Relaxed structures: P63mc MgTe(11-20) on Fm-3m BaO(100)

1 cell of MgTe(11-20) on 4 of BaO(100), with [1-100] along [011]; the film is strained by +4.9% and −1.1% in the plane and −1.3% along its normal. The learned potential PET-MAD placed the film on the substrate, for up to three pairs of terminations. DFT then relaxed up to 6 Å on each side of the interface, with the rest of the substrate held and the rest of the film rigid, and the same atoms of each slab alone.

The interface (28 Ba, 16 Mg, 28 O and 16 Te atoms), relaxed in r2SCAN+rVV10:
88
Lattice="7.8013 0 0 0 7.8013 0 0 0 50.4" pbc="T T F"
Ba -0.001 3.9 7.695
Ba 3.9 3.9 7.695
Ba -0.001 7.8 7.695
Ba 3.9 7.8 7.695
O 1.946 1.942 7.833
O 5.846 1.942 7.833
O 1.946 5.843 7.833
O 5.846 5.843 7.833
O 3.893 0.004 10.367
O 7.794 0.004 10.367
Ba 1.953 1.954 10.425
Ba 5.854 1.954 10.425
O 3.893 3.905 10.367
O 7.794 3.905 10.367
Ba 1.953 5.855 10.425
Ba 5.854 5.855 10.425
Ba 0 0 13.205
Ba 3.901 0 13.205
O 1.95 1.95 13.205
O 5.851 1.95 13.205
Ba 0 3.901 13.205
Ba 3.901 3.901 13.205
O 1.95 5.851 13.205
O 5.851 5.851 13.205
O 0 0 15.963
O 3.901 0 15.963
Ba 1.95 1.95 15.963
Ba 5.851 1.95 15.963
O 0 3.901 15.963
O 3.901 3.901 15.963
Ba 1.95 5.851 15.963
Ba 5.851 5.851 15.963
Ba 0 0 18.721
Ba 3.901 0 18.721
O 1.95 1.95 18.721
O 5.851 1.95 18.721
Ba 0 3.901 18.721
Ba 3.901 3.901 18.721
O 1.95 5.851 18.721
O 5.851 5.851 18.721
O 3.986 0.049 21.35
Ba 5.849 1.922 21.419
O 3.82 3.949 21.352
Ba 1.957 5.821 21.419
Ba 2.082 1.924 21.558
Ba 5.724 5.827 21.557
O 0.004 0.015 21.663
O 0.002 3.916 21.663
O 5.339 2.324 23.854
O 2.474 6.226 23.852
Ba 7.431 3.52 24.259
Ba 0.381 7.421 24.26
Ba 4.128 0.235 24.609
Ba 3.682 4.135 24.605
O 1.874 1.798 24.896
O 5.941 5.697 24.896
Mg 1.416 2.028 26.776
Mg 6.399 5.927 26.776
Te 6.619 0.96 27.071
Te 1.197 4.862 27.07
Te 2.696 0.937 29.034
Te 5.116 4.838 29.033
Mg 5.269 2.008 29.209
Mg 2.544 5.909 29.212
Mg 1.345 1.968 31.299
Mg 6.467 5.868 31.299
Te 6.553 0.913 31.409
Te 1.258 4.814 31.412
Te 2.609 0.948 33.596
Mg 5.208 1.993 33.596
Te 5.204 4.849 33.597
Mg 2.61 5.894 33.596
Te 6.509 0.948 35.843
Mg 1.308 1.993 35.842
Te 1.304 4.849 35.844
Mg 6.51 5.894 35.843
Te 2.609 0.948 38.09
Mg 5.208 1.993 38.089
Te 5.204 4.849 38.091
Mg 2.61 5.894 38.09
Te 6.497 0.946 40.344
Te 1.323 4.847 40.346
Mg 1.322 1.96 40.403
Mg 6.495 5.859 40.403
Mg 4.771 2.346 42.022
Mg 3.046 6.245 42.025
Te 2.502 1.028 42.726
Te 5.318 4.928 42.728

The strained slab of P63mc MgTe(11-20) alone (16 Mg and 16 Te atoms), relaxed in r2SCAN+rVV10:
32
Lattice="7.8013 0 0 0 7.8013 0 0 0 30.24" pbc="T T F"
Te 6.407 1.061 7.116
Te 1.419 4.961 7.111
Mg 0.869 2.384 7.834
Mg 6.954 6.283 7.833
Mg 5.214 2.001 9.427
Mg 2.61 5.901 9.424
Te 2.592 0.985 9.516
Te 5.234 4.885 9.514
Te 6.503 0.97 11.732
Te 1.318 4.872 11.728
Mg 1.304 2.017 11.785
Mg 6.514 5.915 11.788
Te 2.609 0.939 13.997
Mg 5.208 1.985 13.997
Te 5.204 4.84 13.998
Mg 2.61 5.885 13.998
Te 6.509 0.939 16.244
Mg 1.308 1.985 16.244
Te 1.304 4.84 16.245
Mg 6.51 5.885 16.244
Te 2.609 0.939 18.491
Mg 5.208 1.985 18.49
Te 5.204 4.84 18.492
Mg 2.61 5.885 18.491
Te 6.497 0.938 20.745
Te 1.323 4.838 20.748
Mg 1.322 1.951 20.805
Mg 6.495 5.85 20.804
Mg 4.771 2.338 22.424
Mg 3.046 6.236 22.427
Te 2.502 1.019 23.127
Te 5.318 4.919 23.129
